Relaxed structures: Ti5Ge3 on Si(110)

The contact is strained to fit the semiconductor's face, in one or more orientations, and the learned potential PET-MAD chose the terminations. DFT then relaxed each cell, with the semiconductor's middle held.

A periodic cell with two interfaces (Ge16Si52Ti32), relaxed in r2SCAN:
100
Lattice="0 5.4397 0 -7.6929 0 0 0.4635 1.141 43.0156" pbc="T T T"
Si -5.77 2.72 0
Si -1.923 2.72 0
Si -3.846 4.08 0
Si 0 4.08 0
Si -5.77 1.36 1.923
Si -1.923 1.36 1.923
Si -3.846 5.44 1.923
Si 0 5.44 1.923
Si -5.77 2.72 3.846
Si -1.923 2.72 3.846
Si -3.846 4.08 3.846
Si 0 4.08 3.846
Si -0.003 5.456 5.745
Si -5.768 1.356 5.776
Si -1.94 1.356 5.766
Si -3.858 5.424 5.793
Si -1.925 2.757 7.65
Si 0.004 4.079 7.638
Si -5.793 2.708 7.706
Si -3.873 4.064 7.734
Si -1.961 1.426 9.553
Si -0.021 5.432 9.551
Si -3.839 5.474 9.627
Si -5.703 1.457 9.696
Si -0.742 4.034 11.404
Si -0.742 1.232 11.648
Si -5.465 2.581 11.829
Ti -6.329 5.366 11.84
Ti -2.748 2.651 11.868
Si -3.619 5.263 11.977
Ti -7.446 2.687 13.451
Ti -1.651 5.308 13.553
Ti -4.546 1.252 13.911
Ti -4.573 3.951 13.944
Ge -2.242 2.606 14.414
Ge -6.859 5.348 14.41
Ge -6.064 2.596 15.763
Ge -3.087 5.321 15.791
Ti -0.723 1.249 16.141
Ti -0.713 3.976 16.14
Ti -3.645 2.606 16.71
Ti -5.502 5.327 16.723
Ti -6.585 2.611 18.276
Ge -1.601 2.614 18.293
Ti -2.557 5.332 18.289
Ge 0.146 5.33 18.296
Ti -3.632 2.61 19.896
Ti -5.524 5.329 19.902
Ti -0.732 1.251 20.445
Ti -0.73 3.971 20.447
Ge -6.083 2.609 20.79
Ge -3.072 5.33 20.794
Ge -2.238 2.612 22.214
Ge -6.92 5.332 22.218
Ti -4.578 1.25 22.563
Ti -4.58 3.97 22.561
Ti 0.214 2.611 23.106
Ti -1.678 5.332 23.112
Ge -5.455 2.611 24.713
Ti -2.751 2.609 24.721
Ti -6.417 5.33 24.731
Ge -3.708 5.327 24.716
Ti 0.195 2.615 26.289
Ti -1.664 5.336 26.3
Ti -4.584 1.252 26.869
Ti -4.596 3.965 26.871
Ge -2.221 2.621 27.22
Ge -6.937 5.345 27.247
Ge -6.14 2.592 28.602
Ge -3.065 5.334 28.597
Ti -0.761 1.25 29.102
Ti -0.732 3.99 29.067
Ti -3.657 2.631 29.464
Ti -5.553 5.254 29.558
Si -1.687 2.679 31.035
Ti -2.556 5.291 31.143
Ti -6.669 2.576 31.171
Si 0.16 5.361 31.184
Si -4.566 1.263 31.368
Si -4.565 3.913 31.609
Si -7.293 1.047 33.318
Si -1.466 2.468 33.386
Si -3.343 1.074 33.46
Si -5.282 2.511 33.461
Si -1.432 3.876 35.281
Si -7.205 5.233 35.308
Si -5.309 3.861 35.377
Si -3.381 5.184 35.365
Si -7.23 1.145 37.239
Si -3.365 1.145 37.249
Si -1.447 2.517 37.222
Si -5.303 2.484 37.27
Si -5.306 3.861 39.169
Si -1.46 3.861 39.169
Si -7.229 5.221 39.169
Si -3.383 5.221 39.169
Si -7.229 1.141 41.092
Si -3.383 1.141 41.092
Si -5.306 2.501 41.092
Si -1.46 2.501 41.092
